Relaxed surfaces of N9B9Na4Se16Mg2Sn6 (P-6m2)

Miller indices refer to the conventional cell with roughly a = 7.6 Å, c = 18.1 Å. A slab's termination, or an adsorbate's site, needn't be the most stable one. Unless it was free, the lattice is the bulk crystal's, which may come from another functional.

A (21-30) slab (45 B, 10 Mg, 45 N, 20 Na, 80 Se and 30 Sn atoms), relaxed in r2SCAN+rVV10 with the first 85 atoms held:
230
Lattice="18.2471 0 0 0 20.0416 0 0 0 26.9644" pbc="T T F"
Se 3.933 0.035 11.316
Se 14.314 0.035 11.316
Se 3.896 10.021 11.276
Na 9.124 10.021 11.276
Se 14.351 10.021 11.276
B 0 8.601 11.549
B 0 1.909 11.55
B 0 15.27 11.552
Sn 5.482 7.861 11.692
Sn 12.765 7.861 11.692
Sn 5.482 17.899 11.677
Sn 12.765 17.899 11.677
N 0 0.48 11.83
N 0 7.153 11.828
N 0 13.839 11.823
Na 2.363 5.726 12.102
Se 7.083 5.726 12.102
Se 11.164 5.726 12.102
Na 15.884 5.726 12.102
Se 7.052 15.759 12.116
Se 11.195 15.759 12.116
B 0 4.274 12.382
B 0 10.967 12.369
B 0 17.652 12.389
Se 3.933 3.526 12.526
Se 14.314 3.526 12.526
Se 3.933 13.617 12.465
Se 14.314 13.617 12.465
N 0 2.86 12.654
N 0 9.544 12.653
N 0 16.224 12.653
Mg 5.525 1.432 12.929
Na 9.124 1.432 12.929
Mg 12.722 1.432 12.929
Sn 5.482 11.461 12.939
Sn 12.765 11.461 12.939
B 0 -0.001 13.205
B 0 6.695 13.221
B 0 13.368 13.184
Se 7.052 9.311 13.325
Se 11.195 9.311 13.325
Se 7.052 19.308 13.346
Se 11.195 19.308 13.346
N 0 5.25 13.476
N 0 11.932 13.483
N 0 18.61 13.48
Se 3.933 7.193 13.796
Se 14.314 7.193 13.796
Se 3.896 17.178 13.755
Na 9.124 17.178 13.755
Se 14.351 17.178 13.755
B 0 2.387 14.032
B 0 9.067 14.03
B 0 15.758 14.029
Sn 5.482 5.015 14.156
Sn 12.765 5.015 14.156
Sn 5.482 15.018 14.171
Sn 12.765 15.018 14.171
N 0 0.956 14.303
N 0 7.637 14.309
N 0 14.311 14.307
Se 7.052 2.875 14.595
Se 11.195 2.875 14.595
Na 2.363 12.884 14.582
Se 7.083 12.884 14.582
Se 11.164 12.884 14.582
Na 15.884 12.884 14.582
B 0 18.125 14.849
Se 3.933 0.733 14.945
Se 14.314 0.733 14.945
B 0 4.768 14.868
B 0 11.431 14.861
Se 3.933 10.684 15.005
Se 14.314 10.684 15.005
N 0 3.34 15.133
N 0 10.017 15.134
N 0 16.701 15.133
Mg 5.525 8.589 15.408
Na 9.124 8.589 15.408
Mg 12.722 8.589 15.408
Sn 5.482 18.619 15.418
Sn 12.765 18.619 15.418
B 0 0.484 15.664
B 0 7.157 15.684
B 0 13.852 15.7
Se 4.898 9.56 7.078
Se 4.833 19.404 7.111
Se 13.354 19.399 7.09
Se 14.249 9.592 7.309
N 18.155 1.868 7.683
B 18.063 3.143 7.753
N 17.21 15.24 7.846
Se 6.805 15.103 7.856
Se 11.412 15.078 7.943
B 17.515 16.487 7.891
Mg 12.909 7.335 8.149
N 16.811 8.521 8.07
Se 6.941 5.119 8.184
Se 11.436 5.199 8.194
Mg 5.707 7.408 8.194
B 16.171 9.733 8.196
Sn 5.767 17.283 8.257
Sn 12.435 17.283 8.256
B 18.093 19.04 8.295
N 18.036 4.311 8.501
Se 14.528 12.996 8.462
Na 9.153 3.313 8.603
B 17.981 5.658 8.608
N 17.865 17.658 8.569
Se 14.364 2.737 8.671
Se 3.934 2.781 8.67
Se 3.498 12.988 8.835
Na 2.591 19.051 8.91
Na 15.55 19.096 8.918
B 18.205 1.407 9.037
N 16.679 10.905 8.97
B 16.351 12.329 8.978
B 17.602 8.2 9.138
Sn 5.002 11.009 9.105
Sn 13.059 10.881 9.217
B 17.467 14.726 9.173
Sn 5.425 0.79 9.326
Sn 12.81 0.783 9.325
N 18.213 20.006 9.35
N 18.063 6.742 9.363
Se 11.31 8.77 9.535
Na 9.195 6.517 9.63
N 17.265 13.329 9.557
Se 7.227 8.547 9.841
Na 9.047 15.088 9.816
Se 7.254 18.737 9.775
Se 10.979 18.745 9.792
Se 3.861 6.513 9.886
Se 3.879 16.612 9.919
Se 14.353 16.625 9.901
B 18.172 3.777 9.96
Se 14.482 6.488 9.953
B 17.592 10.489 10.043
B 18.039 17.126 9.985
Mg 5.344 14.289 10.146
N 18.222 2.374 10.167
Sn 12.87 4.333 10.225
Sn 5.444 4.363 10.227
N 17.955 9.087 10.234
N 17.993 15.709 10.2
Mg 12.867 14.402 10.258
Se 6.922 12.141 10.541
Se 11.127 2.263 10.636
Se 11.318 12.278 10.574
Se 7.132 2.237 10.658
B 18.214 6.229 10.743
B 17.882 12.878 10.791
B 18.226 19.551 10.765
N 18.227 4.782 10.997
N 17.998 11.456 11.044
N 18.217 18.124 11.008
Se 7.081 6.471 15.846
Se 11.174 6.474 15.84
Se 7.046 16.51 15.848
Se 11.189 16.507 15.833
N 18.242 5.727 15.941
N 18.242 12.403 15.93
N 18.228 19.094 15.924
Se 14.384 4.253 16.326
Se 14.338 14.373 16.338
Se 3.884 4.246 16.362
Se 3.914 14.368 16.367
B 18.225 2.84 16.475
Na 9.12 4.148 16.464
B 18.239 9.523 16.477
B 18.215 16.203 16.48
Sn 5.476 2.107 16.748
N 18.227 1.433 16.754
Sn 12.809 2.101 16.756
N 18.238 8.108 16.756
Sn 5.437 12.249 16.808
Sn 12.821 12.259 16.826
N 18.218 14.787 16.777
Se 7.203 0.014 17.015
Se 11.089 0.025 17.048
Se 7.054 9.968 17.17
Se 11.207 9.973 17.164
Se 3.672 7.646 17.316
Se 14.591 7.651 17.29
B 18.16 18.657 17.324
B 18.21 5.292 17.355
B 18.214 11.971 17.37
Se 14.414 17.83 17.402
N 18.165 17.203 17.55
Se 3.872 17.81 17.469
N 18.185 3.831 17.566
N 18.227 10.496 17.569
Sn 5.582 5.729 17.83
Sn 12.698 5.737 17.816
Mg 5.596 15.772 17.971
Mg 12.68 15.807 17.951
B 18.134 0.899 18.144
B 18.213 7.578 18.136
B 18.156 14.266 18.242
Na 9.132 11.861 18.302
Na 9.137 16.001 18.292
N 18.201 6.195 18.436
N 18.173 12.874 18.393
Se 6.948 13.623 18.443
Se 11.32 13.642 18.438
N 18.14 19.554 18.413
Se 6.923 3.624 18.456
Se 11.367 3.634 18.45
B 18.083 3.017 18.666
Sn 5.173 9.166 18.738
Sn 13.101 9.174 18.724
B 18.213 9.707 18.681
B 18.101 16.403 18.672
Se 14.339 11.311 18.946
Sn 5.633 19.11 18.86
Sn 12.724 19.108 18.856
Se 3.945 11.311 18.963
Na 2.092 19.547 19.103
Se 4.37 1.218 19.244
Se 13.922 1.237 19.263
N 18.003 1.871 19.274
N 18.207 8.54 19.283
N 18.081 15.272 19.29
Na 1.879 6.978 19.677
Na 16.322 6.993 19.716
Na 16.503 0.116 19.946
Se 6.682 17.185 19.995
Se 11.644 17.2 19.994
Se 6.024 7.149 20.056
Se 12.277 7.155 20.053

A (10-13) slab (27 B, 6 Mg, 27 N, 12 Na, 48 Se and 18 Sn atoms), relaxed in r2SCAN+rVV10 with the first 73 atoms held:
138
Lattice="7.575 0 0 3.7875 26.838 0 0 0 30.4329" pbc="T T F"
B 3.788 18.287 11.87
B 6.294 18.278 11.878
B 8.856 18.278 11.878
Se 3.788 1.601 12.074
Se 7.575 1.609 12.109
Na 3.788 4.6 12.119
N 2.528 17.75 12.368
N 5.047 17.75 12.368
N 7.575 17.755 12.363
Sn 3.788 25.764 12.413
Mg 7.575 25.784 12.453
Se 3.788 23.073 12.746
Se 7.575 23.137 12.737
Se 1.909 6.803 12.9
Se 5.666 6.803 12.9
Na 7.575 20.427 13.108
Sn 3.788 8.689 13.293
Mg 7.575 8.65 13.271
B 2.524 16.682 13.358
B 5.051 16.682 13.358
B 7.575 16.674 13.366
Se 1.847 10.514 13.713
Se 5.728 10.514 13.713
N 6.313 16.148 13.853
N 8.837 16.148 13.853
N 3.788 16.15 13.851
Na 3.788 12.403 14.102
Se 5.666 26.014 14.323
Se 9.484 26.014 14.323
Sn 5.693 23.345 14.656
Sn 9.457 23.345 14.656
B 3.788 15.094 14.83
B 6.323 15.083 14.84
B 8.827 15.083 14.84
Se 5.635 20.673 15.021
Se 9.515 20.673 15.021
Na 3.788 1.393 15.092
Se 3.788 4.418 15.112
Se 7.575 4.384 15.102
N 2.529 14.543 15.342
N 5.046 14.543 15.342
N 7.575 14.544 15.34
Sn 1.882 6.269 15.537
Sn 5.693 6.269 15.537
Se 7.575 8.168 15.888
Se 3.788 8.154 15.952
B 2.506 13.467 16.338
B 5.069 13.467 16.338
B 7.575 13.476 16.33
Se 3.788 23.628 16.534
Se 7.575 23.636 16.569
Na 3.788 26.627 16.579
N 3.788 12.944 16.824
N 6.316 12.939 16.828
N 8.834 12.939 16.828
Mg 3.788 20.973 16.913
Sn 7.575 20.954 16.873
Se 3.788 18.327 17.197
Se 7.575 18.262 17.206
Se 1.878 1.993 17.361
Se 5.697 1.993 17.361
Na 3.788 15.617 17.569
Mg 3.788 3.839 17.731
Sn 7.575 3.878 17.754
B 3.788 11.863 17.826
B 6.312 11.871 17.818
B 8.838 11.871 17.818
Se 1.94 5.704 18.173
Se 5.635 5.704 18.173
N 2.525 11.337 18.313
N 5.05 11.337 18.313
N 7.575 11.34 18.311
Na 7.575 7.592 18.563
Na 3.788 26.025 7.953
Se 7.575 1.855 8.125
Se 3.788 1.333 8.328
Mg 7.575 4.329 8.622
N 6.323 23.188 9.325
N 8.827 23.188 9.325
N 3.788 23.308 9.448
B 6.318 21.748 9.474
B 8.832 21.748 9.474
B 7.575 23.85 9.502
N 7.575 21.047 9.594
B 3.788 21.831 9.556
B 5.105 23.902 9.638
B 10.045 23.902 9.638
N 5.041 21.118 9.684
N 10.109 21.118 9.684
Se 2.026 4.638 9.922
Se 5.549 4.638 9.922
Sn 1.97 2.086 10.075
Sn 5.605 2.086 10.075
Se 5.614 25.681 10.266
Se 9.536 25.681 10.266
Se 7.575 9.419 10.442
B 7.575 19.855 10.408
B 5.041 19.901 10.463
B 10.109 19.901 10.463
Se 3.788 9.289 10.633
N 3.788 19.337 10.888
N 6.311 19.343 10.896
N 8.839 19.343 10.896
Se 3.788 12.934 11.03
Sn 1.836 11.173 11.211
Sn 5.739 11.173 11.211
Se 7.575 13.038 11.155
Na 7.575 4.797 12.104
Se 5.699 21.204 18.758
Se 9.451 21.204 18.758
B 2.507 10.063 19.128
B 5.068 10.063 19.128
B 7.575 10.105 19.103
Sn 5.703 18.475 19.176
Sn 9.447 18.475 19.176
N 6.333 9.46 19.404
N 8.817 9.46 19.404
N 3.788 9.552 19.445
Se 7.575 26.275 19.392
Se 3.788 26.294 19.526
Se 5.729 15.834 19.592
Se 9.421 15.834 19.592
Na 3.788 23.226 19.859
Sn 1.894 1.316 19.998
Sn 5.681 1.316 19.998
Se 3.788 3.174 20.39
Se 7.575 3.185 20.427
Se 7.575 18.793 21.024
Se 3.788 18.851 21.045
Na 7.575 21.744 21.114
Sn 3.788 16.137 21.478
Sn 7.575 25.498 21.903
Mg 3.788 25.608 22.129
Se 5.678 23.782 22.181
Se 9.472 23.782 22.181
Se 1.931 0.579 22.62
Se 5.644 0.579 22.62
Na 3.788 2.667 23.169

A (10-13) slab (27 B, 6 Mg, 27 N, 12 Na, 48 Se and 18 Sn atoms), relaxed in r2SCAN+rVV10 with the first 73 atoms held:
138
Lattice="7.575 0 0 3.7875 26.838 0 0 0 30.4329" pbc="T T F"
B 3.788 18.287 11.87
B 6.294 18.278 11.878
B 8.856 18.278 11.878
Se 3.788 1.601 12.074
Se 7.575 1.609 12.109
Na 3.788 4.6 12.119
N 2.528 17.75 12.368
N 5.047 17.75 12.368
N 7.575 17.755 12.363
Sn 3.788 25.764 12.413
Mg 7.575 25.784 12.453
Se 3.788 23.073 12.746
Se 7.575 23.137 12.737
Se 1.909 6.803 12.9
Se 5.666 6.803 12.9
Na 7.575 20.427 13.108
Sn 3.788 8.689 13.293
Mg 7.575 8.65 13.271
B 2.524 16.682 13.358
B 5.051 16.682 13.358
B 7.575 16.674 13.366
Se 1.847 10.514 13.713
Se 5.728 10.514 13.713
N 6.313 16.148 13.853
N 8.837 16.148 13.853
N 3.788 16.15 13.851
Na 3.788 12.403 14.102
Se 5.666 26.014 14.323
Se 9.484 26.014 14.323
Sn 5.693 23.345 14.656
Sn 9.457 23.345 14.656
B 3.788 15.094 14.83
B 6.323 15.083 14.84
B 8.827 15.083 14.84
Se 5.635 20.673 15.021
Se 9.515 20.673 15.021
Na 3.788 1.393 15.092
Se 3.788 4.418 15.112
Se 7.575 4.384 15.102
N 2.529 14.543 15.342
N 5.046 14.543 15.342
N 7.575 14.544 15.34
Sn 1.882 6.269 15.537
Sn 5.693 6.269 15.537
Se 7.575 8.168 15.888
Se 3.788 8.154 15.952
B 2.506 13.467 16.338
B 5.069 13.467 16.338
B 7.575 13.476 16.33
Se 3.788 23.628 16.534
Se 7.575 23.636 16.569
Na 3.788 26.627 16.579
N 3.788 12.944 16.824
N 6.316 12.939 16.828
N 8.834 12.939 16.828
Mg 3.788 20.973 16.913
Sn 7.575 20.954 16.873
Se 3.788 18.327 17.197
Se 7.575 18.262 17.206
Se 1.878 1.993 17.361
Se 5.697 1.993 17.361
Na 3.788 15.617 17.569
Mg 3.788 3.839 17.731
Sn 7.575 3.878 17.754
B 3.788 11.863 17.826
B 6.312 11.871 17.818
B 8.838 11.871 17.818
Se 1.94 5.704 18.173
Se 5.635 5.704 18.173
N 2.525 11.337 18.313
N 5.05 11.337 18.313
N 7.575 11.34 18.311
Na 7.575 7.592 18.563
Na 3.788 25.991 7.988
Se 7.575 1.83 8.143
Se 3.788 1.321 8.379
Mg 7.575 4.306 8.625
N 6.323 23.184 9.297
N 8.827 23.184 9.297
N 3.788 23.31 9.446
B 7.575 23.866 9.438
B 6.319 21.749 9.467
B 8.831 21.749 9.467
N 7.575 21.046 9.593
B 3.788 21.833 9.556
B 5.11 23.899 9.632
B 10.04 23.899 9.632
N 5.041 21.12 9.686
N 10.109 21.12 9.686
Se 2.024 4.616 9.928
Se 5.551 4.616 9.928
Sn 1.959 2.068 10.105
Sn 5.616 2.068 10.105
Se 5.644 25.668 10.27
Se 9.506 25.668 10.27
Se 7.575 9.412 10.449
B 7.575 19.857 10.41
B 5.041 19.904 10.466
B 10.109 19.904 10.466
Se 3.788 9.294 10.629
N 3.788 19.338 10.89
N 6.311 19.344 10.899
N 8.839 19.344 10.899
Se 3.788 12.937 11.041
Se 7.575 13.035 11.141
Sn 1.836 11.172 11.21
Sn 5.739 11.172 11.21
Na 7.575 4.787 12.109
Se 5.696 21.197 18.768
Se 9.454 21.197 18.768
B 2.508 10.07 19.138
B 5.067 10.07 19.138
B 7.575 10.103 19.101
Sn 5.712 18.482 19.175
Sn 9.438 18.482 19.175
N 6.332 9.462 19.398
N 8.818 9.462 19.398
Se 7.575 26.282 19.391
N 3.788 9.57 19.479
Se 5.771 15.822 19.548
Se 9.379 15.822 19.548
Se 3.788 26.3 19.525
Na 3.788 23.252 19.841
Sn 1.895 1.321 20.001
Sn 5.68 1.321 20.001
Se 3.788 3.179 20.392
Se 7.575 3.189 20.428
Se 7.575 18.789 21.027
Se 3.788 18.809 21.052
Na 7.575 21.753 21.119
Sn 3.788 16.101 21.315
Sn 7.575 25.495 21.899
Mg 3.788 25.609 22.128
Se 5.673 23.782 22.168
Se 9.477 23.782 22.168
Se 1.931 0.578 22.62
Se 5.644 0.578 22.62
Na 3.788 2.663 23.169

A (21-30) slab (45 B, 10 Mg, 45 N, 20 Na, 80 Se and 30 Sn atoms), relaxed in r2SCAN+rVV10 with the first 82 atoms held:
230
Lattice="18.2471 0 0 0 20.0416 0 0 0 27.231" pbc="T T F"
Se 3.896 17.178 11.543
Na 9.124 17.178 11.543
Se 14.351 17.178 11.543
Se 3.933 7.193 11.583
Se 14.314 7.193 11.583
B 0 2.387 11.819
B 0 9.067 11.817
B 0 15.758 11.816
Sn 5.482 5.015 11.943
Sn 12.765 5.015 11.943
Sn 5.482 15.018 11.958
Sn 12.765 15.018 11.958
N 0 0.956 12.09
N 0 7.637 12.096
N 0 14.311 12.094
Se 7.052 2.875 12.383
Se 11.195 2.875 12.383
Na 2.363 12.884 12.369
Se 7.083 12.884 12.369
Se 11.164 12.884 12.369
Na 15.884 12.884 12.369
B 0 11.431 12.649
B 0 18.125 12.636
Se 3.933 0.733 12.732
Se 14.314 0.733 12.732
B 0 4.768 12.656
Se 3.933 10.684 12.792
Se 14.314 10.684 12.792
N 0 3.34 12.92
N 0 10.017 12.921
N 0 16.701 12.92
Mg 5.525 8.589 13.196
Na 9.124 8.589 13.196
Mg 12.722 8.589 13.196
Sn 5.482 18.619 13.205
Sn 12.765 18.619 13.205
B 0 0.484 13.451
B 0 7.157 13.471
B 0 13.852 13.487
Se 7.052 6.424 13.612
Se 11.195 6.424 13.612
Se 7.052 16.469 13.592
Se 11.195 16.469 13.592
N 0 5.726 13.747
N 0 12.408 13.742
N 0 19.09 13.75
Se 3.896 4.295 14.022
Na 9.124 4.295 14.022
Se 14.351 4.295 14.022
Se 3.933 14.35 14.062
Se 14.314 14.35 14.062
B 0 2.875 14.295
B 0 9.544 14.298
B 0 16.224 14.297
Sn 5.482 2.134 14.438
Sn 12.765 2.134 14.438
Sn 5.482 12.172 14.423
Sn 12.765 12.172 14.423
N 0 1.427 14.574
N 0 8.113 14.57
N 0 14.795 14.576
Na 2.363 0 14.849
Se 7.083 0 14.849
Se 11.164 0 14.849
Na 15.884 0 14.849
Se 7.052 10.032 14.862
Se 11.195 10.032 14.862
B 0 5.241 15.115
B 0 11.926 15.135
B 0 18.589 15.128
Se 3.933 7.891 15.211
Se 14.314 7.891 15.211
Se 3.933 17.842 15.272
Se 14.314 17.842 15.272
N 0 3.817 15.399
N 0 10.498 15.4
N 0 17.175 15.4
Sn 5.482 5.735 15.685
Sn 12.765 5.735 15.685
Mg 5.525 15.747 15.675
Na 9.124 15.747 15.675
Mg 12.722 15.747 15.675
Se 13.813 15.852 6.622
Na 14.931 18.622 6.699
Se 12.257 17.591 7.033
Se 13.496 6.541 7.321
Se 4.825 6.524 7.364
Se 11.418 9.814 7.421
Se 4.001 16.74 7.591
N 0.09 9.025 7.95
B 0.187 10.3 8.021
N 0.975 2.348 8.093
Se 11.428 2.306 8.146
Se 6.842 2.227 8.202
B 0.689 3.6 8.153
Mg 12.772 14.263 8.315
N 1.415 15.689 8.319
Mg 5.368 14.472 8.429
Sn 5.753 4.402 8.511
Sn 12.534 4.477 8.515
Se 11.314 11.948 8.478
Se 6.835 12.334 8.476
B 2.071 16.893 8.459
B 0.122 6.155 8.56
Se 3.712 0.117 8.728
N 0.361 4.774 8.833
Na 8.904 10.178 8.786
N 0.221 11.468 8.767
Se 3.872 9.924 8.924
B 0.276 12.813 8.878
Se 14.666 19.986 9.111
Na 2.657 6.183 9.235
Na 15.622 6.28 9.235
Se 14.607 9.984 9.202
N 1.563 18.066 9.231
B 1.893 19.492 9.242
B 0.042 8.565 9.305
B 0.756 1.843 9.433
Sn 12.752 8.147 9.425
B 0.641 15.36 9.4
Sn 5.185 18.045 9.493
Sn 12.926 18.179 9.528
N 0.026 7.122 9.616
Sn 5.39 7.957 9.581
N 0.186 13.901 9.627
N 0.969 0.446 9.817
Se 6.958 15.92 9.803
Na 9.17 2.982 9.95
Se 11.233 15.606 9.866
Se 7.248 5.844 10.029
Se 11.012 5.919 9.996
Na 8.992 13.62 10.019
Se 3.875 3.724 10.178
Se 14.39 3.716 10.172
B 0.081 10.933 10.228
Se 3.766 13.647 10.208
Se 14.413 13.622 10.186
B 0.197 4.243 10.251
B 0.657 17.647 10.311
Mg 12.87 1.466 10.418
N 0.037 9.531 10.434
Mg 5.408 1.528 10.538
N 0.246 2.826 10.465
Sn 5.369 11.49 10.512
N 0.293 16.245 10.498
Sn 12.925 11.416 10.679
Se 6.927 19.431 10.83
Se 7.094 9.389 10.915
B 0.017 6.668 11.033
B 0.035 13.387 11.011
Se 11.194 19.394 10.976
Se 11.168 9.411 11.123
B 0.363 20.037 11.058
N 0.03 5.24 11.275
N 0.022 11.94 11.262
N 0.25 18.614 11.309
B 0.047 7.625 15.938
B 0.043 0.963 15.977
Se 11.13 3.609 16.043
Se 11.127 13.62 16.016
B 0.026 14.303 15.96
Se 7.066 3.607 16.08
Se 7.1 13.616 16.079
N 0.027 6.198 16.202
N 0.029 12.876 16.204
N 0.045 19.558 16.198
Se 3.867 11.422 16.543
Se 14.393 11.444 16.467
Se 3.946 1.478 16.623
Se 14.335 1.458 16.557
B 0.094 3.318 16.748
B 0.046 9.995 16.743
Na 9.083 11.289 16.747
B 0.06 16.666 16.748
Na 9.136 1.56 16.873
N 0.112 1.901 17.045
N 0.046 8.577 17.027
Sn 5.393 9.259 17.031
Sn 12.782 9.258 16.987
N 0.063 15.253 17.033
Sn 5.421 19.383 17.133
Sn 12.78 19.357 17.08
Se 11.109 7.207 17.336
Se 11.108 17.215 17.348
Se 7.098 7.166 17.359
Se 7.041 17.152 17.417
Se 3.704 14.794 17.548
Se 3.826 4.892 17.59
B 0.185 5.762 17.614
Na 16.045 7.015 17.645
B 0.114 12.448 17.629
B 0.158 19.107 17.63
N 0.187 4.307 17.819
N 0.122 10.976 17.823
N 0.145 17.647 17.83
Sn 12.692 12.77 17.9
Mg 12.63 2.742 17.961
Se 14.065 4.905 17.957
Sn 5.556 12.93 18.076
Mg 5.657 2.935 18.268
Se 14.103 14.83 18.259
B 0.226 8.051 18.433
B 0.173 14.715 18.437
B 0.26 1.385 18.506
N 0.281 20.033 18.632
Se 7.01 0.713 18.661
Se 11.298 0.73 18.748
N 0.209 6.664 18.681
Se 6.824 10.782 18.728
N 0.193 13.331 18.696
Se 11.306 10.9 18.793
B 0.296 3.514 18.942
B 0.289 10.175 18.923
B 0.239 16.856 18.949
Se 14.425 18.362 18.864
Na 9.114 18.808 18.905
Sn 5.153 16.308 18.99
Sn 5.383 6.232 19.137
Se 14.251 8.683 19.071
Se 3.92 18.46 19.225
Se 4.16 8.402 19.441
Sn 12.639 6.618 19.535
N 0.413 9.035 19.532
N 0.364 2.38 19.553
N 0.276 15.707 19.553
Sn 12.581 16.642 19.56
Se 6.189 14.359 20.245
Se 6.353 4.366 20.398
Na 1.584 7.232 20.432
Na 0.417 13.874 20.861

A (11-23) slab (36 B, 8 Mg, 36 N, 16 Na, 64 Se and 24 Sn atoms), relaxed in r2SCAN+rVV10 with the first 64 atoms held:
184
Lattice="13.1203 0 0 6.5601 21.4957 0 0 0 27.6805" pbc="T T F"
Se 8.765 7.501 11.72
Se 15.307 7.475 11.704
Se 14.187 11.174 11.722
Se 7.627 11.125 11.8
Sn 6.573 0.649 11.915
Mg 13.12 0.686 11.938
B 5.819 15.49 12.233
N 7.294 15.49 12.233
B 10.226 15.49 12.233
N 11.666 15.49 12.233
B 14.579 15.49 12.233
N 16.036 15.49 12.233
Mg 6.56 8.798 12.527
Sn 13.133 8.834 12.55
Se 2.205 1.982 12.745
Se 14.187 19.805 12.744
Se 7.627 19.854 12.665
Se 8.747 2.008 12.762
Se 5.458 6.492 13.341
Se 12.018 6.508 13.315
N 5.102 14.822 13.304
B 8.007 14.812 13.32
N 9.474 14.824 13.301
B 12.391 14.822 13.305
N 13.847 14.824 13.302
B 16.771 14.828 13.296
Se 4.427 10.149 13.369
Se 10.934 10.18 13.388
Na 8.747 17.496 13.482
Sn 9.834 21.138 13.532
Sn 16.394 21.15 13.513
Na 4.373 3.741 13.84
Na 13.12 3.741 13.84
Sn 3.274 7.839 14.148
Sn 9.834 7.827 14.167
Na 15.307 11.481 14.198
Se 5.458 0.989 14.34
Se 10.987 18.828 14.312
Se 17.494 18.797 14.292
Se 12.018 0.973 14.366
B 10.211 14.149 14.385
B 5.831 14.155 14.375
N 7.287 14.153 14.379
N 11.662 14.155 14.376
B 14.567 14.165 14.36
N 16.034 14.153 14.379
Se 2.205 5.499 14.935
Se 8.747 5.473 14.919
Se 7.627 9.172 14.937
Se 14.187 9.123 15.016
Sn 6.573 20.143 15.13
Mg 13.12 20.179 15.153
N 5.106 13.487 15.448
B 8.019 13.487 15.448
N 9.476 13.487 15.448
B 12.38 13.487 15.448
N 13.854 13.487 15.448
B 16.786 13.487 15.448
Mg 13.12 6.796 15.743
Sn 6.573 6.832 15.765
Se 14.187 17.852 15.88
Se 2.187 0.006 15.977
Se 7.627 17.803 15.959
Se 15.325 21.476 15.96
Na 15.71 14.95 6.496
Se 11.799 3.011 6.995
Se 4.864 2.509 7.272
Se 3.402 4.307 7.32
Sn 9.726 11.681 7.46
N 16.018 17.201 7.525
Sn 16.349 11.901 7.615
Se 10.584 1.146 7.707
N 7.314 17.708 7.691
N 11.695 17.846 7.758
Se 7.336 12.86 7.981
B 14.791 17.327 7.962
B 6.075 17.485 7.988
B 10.447 17.721 8.097
Se 14.2 13.308 8.165
Se 15.232 9.609 8.422
Se 8.666 9.406 8.469
Na 3.359 6.974 8.704
B 16.749 16.958 8.761
N 18.198 17.034 8.829
N 13.837 17.224 8.93
B 8.001 17.259 8.854
B 12.359 17.295 8.886
Sn 13.329 2.612 8.959
Mg 6.661 2.969 9.032
N 9.461 17.298 8.96
Mg 13.237 11.128 9.31
Se 0.977 0.271 9.359
Se 7.485 0.475 9.375
Se 8.83 4.189 9.403
Se 2.098 4.355 9.378
Sn 6.605 10.854 9.457
Se 10.886 12.175 9.895
Se 5.415 8.574 9.986
Se 12.084 8.633 10.025
B 5.833 16.603 10.031
N 16.037 16.613 10
N 7.285 16.679 10.023
Sn 9.722 1.835 10.148
Se 4.379 12.211 10.1
B 14.581 16.603 10.055
B 10.216 16.737 10.087
N 11.662 16.733 10.059
Na 15.236 19.558 10.136
Sn 3.382 1.599 10.226
Na 10.967 5.873 10.442
Na 8.513 13.512 10.514
Sn 9.895 9.822 10.896
Sn 3.255 9.881 10.924
Se 11.991 3.119 11.088
N 5.097 16.082 11.141
B 8.005 16.14 11.144
B 16.766 16.07 11.138
Se 10.975 20.696 11.136
Se 17.467 20.958 11.052
N 9.466 16.136 11.173
B 12.39 16.118 11.151
N 13.842 16.105 11.16
Se 5.557 3.111 11.324
Na 7.765 4.753 12.084
Se 5.568 4.493 16.426
Se 11.971 4.382 16.55
N 16.027 12.848 16.512
B 5.831 12.874 16.538
N 7.282 12.883 16.527
N 11.656 12.907 16.546
B 14.566 12.855 16.545
Se 10.93 8.038 16.589
B 10.206 12.923 16.551
Se 4.334 8.071 16.681
Sn 9.808 19.123 16.763
Sn 16.441 19.175 16.781
Na 6.703 1.796 16.987
Na 15.043 15.5 17.229
Sn 3.32 5.588 17.331
Se 2.52 3.033 17.442
Na 8.775 9.536 17.517
Sn 9.767 5.682 17.558
N 5.102 12.273 17.638
B 16.777 12.274 17.611
B 8.019 12.415 17.647
Se 10.945 16.792 17.601
Na 10.972 1.692 17.687
N 13.846 12.338 17.677
N 9.476 12.393 17.697
B 12.393 12.414 17.668
Se 11.942 20.449 17.74
Se 18.653 20.352 17.653
Se 17.434 16.827 17.799
Sn 13.157 18.192 18.219
Se 7.565 7.134 18.286
Se 8.7 3.425 18.429
Mg 6.692 17.826 18.368
Se 14.419 6.706 18.518
Mg 6.633 4.781 18.802
B 5.8 11.742 18.826
N 16.021 11.74 18.752
N 7.276 11.813 18.781
B 14.562 11.781 18.858
N 11.638 12.007 18.879
B 10.188 12.081 18.947
Sn 12.822 4.702 18.999
Na 1.414 0.752 19.066
Se 4.186 2.545 19.067
Se 15.243 19.626 19.204
Se 8.66 19.349 19.264
Se 7.649 15.615 19.485
B 3.887 11.339 19.625
B 12.635 11.573 19.728
B 8.231 11.728 19.75
Se 13.884 16.208 19.739
Se 10.989 6.299 19.789
Se 4.379 4.69 20.049
N 5.134 11.215 19.965
N 13.874 11.349 20.026
Sn 9.775 17.061 20.066
Se 12.724 2.575 20.197
N 9.459 11.853 20.184
Sn 16.288 17.361 20.239
Na 9.153 14.087 21.259
